Relaxed surfaces of CoPtZnTa (F-43m)

Miller indices refer to the conventional cell with roughly a = 6.1 Å. A slab's termination, or an adsorbate's site, needn't be the most stable one. Unless it was free, the lattice is the bulk crystal's, which may come from another functional.

A (110) slab (10 Co, 10 Pt, 10 Ta and 10 Zn atoms), relaxed in r2SCAN:
40
Lattice="7.5143 0 0 -2.5101 7.0911 0 0 0 23.5859" pbc="T T F"
Zn 2.488 3.521 7.397
Zn 4.99 7.066 7.397
Pt 2.533 0.837 7.544
Ta 4.978 1.777 7.526
Co -0.063 2.584 7.51
Pt 5.035 4.382 7.544
Ta -0.034 5.323 7.526
Co 2.439 6.129 7.51
Pt 6.258 0.918 9.623
Ta 1.262 1.799 9.586
Co 3.769 2.681 9.616
Pt 1.245 4.464 9.623
Ta 3.764 5.344 9.586
Co -1.243 6.227 9.616
Zn 3.778 0.011 9.667
Zn -1.234 3.557 9.667
Zn 0.011 0.033 11.793
Pt 2.512 0.92 11.793
Ta 5.022 1.798 11.793
Co 0.034 2.678 11.793
Zn 2.513 3.579 11.793
Pt 5.014 4.465 11.793
Ta 0.01 5.343 11.793
Co 2.536 6.223 11.793
Zn 3.778 0.011 13.918
Zn -1.234 3.557 13.918
Pt 6.258 0.918 13.963
Ta 1.262 1.799 14
Co 3.769 2.681 13.969
Pt 1.245 4.464 13.963
Ta 3.764 5.344 14
Co -1.243 6.227 13.969
Pt 2.533 0.837 16.042
Pt 5.035 4.382 16.042
Ta 4.978 1.777 16.06
Co -0.063 2.584 16.076
Ta -0.034 5.323 16.06
Co 2.439 6.129 16.076
Zn 2.488 3.521 16.189
Zn 4.99 7.066 16.189

A (331) slab (8 Co, 8 Pt, 8 Ta and 8 Zn atoms, net moment 1.3 μB), relaxed in r2SCAN with the first 12 atoms held:
32
Lattice="4.343 0 0 2.1715 9.459 0 0 0 25.8185" pbc="T T F"
Ta 4.343 4.97 10.973
Co 2.171 3.479 11.327
Zn 4.343 1.98 11.675
Pt 2.171 0.485 12.026
Ta 2.171 8.453 12.381
Co 4.343 6.962 12.735
Zn 2.171 5.463 13.083
Pt 4.343 3.968 13.434
Ta 2.171 2.477 13.789
Co 4.343 0.986 14.144
Zn 4.343 8.946 14.492
Pt 2.171 7.451 14.843
Zn 4.343 0.859 7.605
Pt 4.343 8.84 8.007
Ta 2.172 7.453 8.219
Co 4.343 5.956 8.649
Zn 2.171 4.454 8.79
Pt 4.343 2.974 9.288
Ta 2.171 1.535 9.458
Co 2.172 9.395 9.959
Zn 4.343 7.924 10.368
Pt 2.171 6.449 10.629
Co 2.171 4.585 15.205
Ta 4.343 5.881 15.49
Zn 4.343 2.923 15.725
Ta 4.343 0.025 16.549
Pt 2.171 1.437 16.544
Co 4.343 8 16.909
Ta 2.171 3.988 17.369
Zn 2.171 6.829 17.547
Pt 4.343 5.346 17.999
Co 4.343 2.526 18.074

A (111) slab (8 Co, 8 Pt, 8 Ta and 8 Zn atoms, net moment 0.3 μB), relaxed in r2SCAN with the first 14 atoms held:
32
Lattice="4.343 0 0 0 7.5222 0 0 0 29.0673" pbc="T T F"
Co 0 2.507 11.883
Co 2.171 6.269 11.883
Ta 0 0 12.765
Ta 2.171 3.761 12.765
Pt 2.171 1.254 13.647
Pt 0 5.015 13.647
Zn 0 2.507 14.534
Zn 2.171 6.269 14.534
Co 0 0 15.425
Co 2.171 3.761 15.425
Ta 2.171 1.254 16.307
Ta 0 5.015 16.307
Pt 0 2.507 17.189
Pt 2.171 6.269 17.189
Zn 0 7.507 7.62
Co 2.171 1.213 8.492
Co 0 5.102 8.536
Ta 2.171 6.294 9.201
Ta 0 2.476 9.252
Pt 2.171 3.763 9.952
Pt 0 0.008 10.228
Zn 2.171 1.304 11.018
Zn 0 4.974 11.028
Zn 2.171 3.776 17.992
Zn 0 7.507 17.994
Co 2.171 1.234 18.867
Co 0 5.025 19
Ta 0 2.497 19.907
Ta 2.171 6.277 19.861
Pt 0 0.007 20.541
Pt 2.171 3.74 20.537
Zn 2.171 1.233 21.427

A (221) slab (22 Co, 22 Pt, 22 Ta and 22 Zn atoms), relaxed in r2SCAN with the first 32 atoms held:
88
Lattice="8.6791 0 0 0.0137 13.0243 0 0 0 25.6486" pbc="T T F"
Zn 0.008 1.443 11.033
Zn 4.348 1.443 11.033
Ta 2.183 7.956 11.033
Ta 6.522 7.956 11.033
Pt 2.181 2.889 11.544
Pt 6.521 2.889 11.544
Co 0.012 9.405 11.546
Co 4.351 9.405 11.546
Ta 0.01 4.338 12.057
Ta 4.349 4.338 12.057
Zn 2.188 10.849 12.056
Zn 6.528 10.849 12.056
Co 2.178 5.787 12.569
Co 6.518 5.787 12.569
Pt 0.022 12.295 12.568
Pt 4.361 12.295 12.568
Ta 2.176 0.72 13.081
Ta 6.516 0.72 13.081
Zn 0.015 7.231 13.08
Zn 4.355 7.231 13.08
Co 0.005 2.169 13.593
Co 4.345 2.169 13.593
Pt 2.188 8.677 13.592
Pt 6.527 8.677 13.592
Zn 2.182 3.613 14.104
Zn 6.521 3.613 14.104
Ta 0.017 10.126 14.104
Ta 4.356 10.126 14.104
Pt 0.015 5.059 14.615
Pt 4.354 5.059 14.615
Co 2.185 11.575 14.617
Co 6.525 11.575 14.617
Co 0.04 11.004 7.633
Co 4.379 11.004 7.633
Pt 2.246 4.527 7.674
Pt 6.585 4.527 7.674
Ta 0.058 5.86 8.107
Ta 4.398 5.86 8.107
Zn 2.199 12.387 8.098
Zn 6.538 12.387 8.098
Co 2.298 7.366 8.484
Co 6.638 7.366 8.484
Pt 0.019 0.76 8.587
Pt 4.359 0.76 8.587
Zn 0.062 8.691 8.922
Zn 4.401 8.691 8.922
Ta 2.179 2.171 8.958
Ta 6.519 2.171 8.958
Co 4.337 3.623 9.407
Co 8.677 3.623 9.407
Pt 2.202 10.085 9.477
Pt 6.541 10.085 9.477
Ta 0.025 11.573 9.973
Ta 4.364 11.573 9.973
Zn 2.178 5.083 10.121
Zn 6.518 5.083 10.121
Co 2.173 0.012 10.576
Co 6.513 0.012 10.576
Pt 0.008 6.503 10.567
Pt 4.347 6.503 10.567
Zn 0.013 12.951 15.092
Zn 4.353 12.951 15.092
Ta 2.183 6.553 15.417
Ta 6.523 6.553 15.417
Co 0.015 7.924 15.353
Co 4.355 7.924 15.353
Pt 2.169 1.372 15.57
Pt 6.508 1.372 15.57
Zn 2.189 9.431 16.124
Zn 6.529 9.431 16.124
Ta 4.337 2.835 16.258
Ta 8.677 2.835 16.258
Co 2.174 4.211 16.53
Co 6.513 4.211 16.53
Pt 0.026 10.791 16.737
Pt 4.366 10.791 16.737
Ta 2.185 12.261 17.122
Ta 6.524 12.261 17.122
Zn 0.008 5.329 17.368
Zn 4.347 5.329 17.368
Co 0.072 0.607 17.501
Co 4.412 0.607 17.501
Ta 0.011 8.186 17.559
Ta 4.35 8.186 17.559
Pt 2.18 6.779 17.935
Pt 6.52 6.779 17.935
Zn 2.192 2.039 18.061
Zn 6.532 2.039 18.061
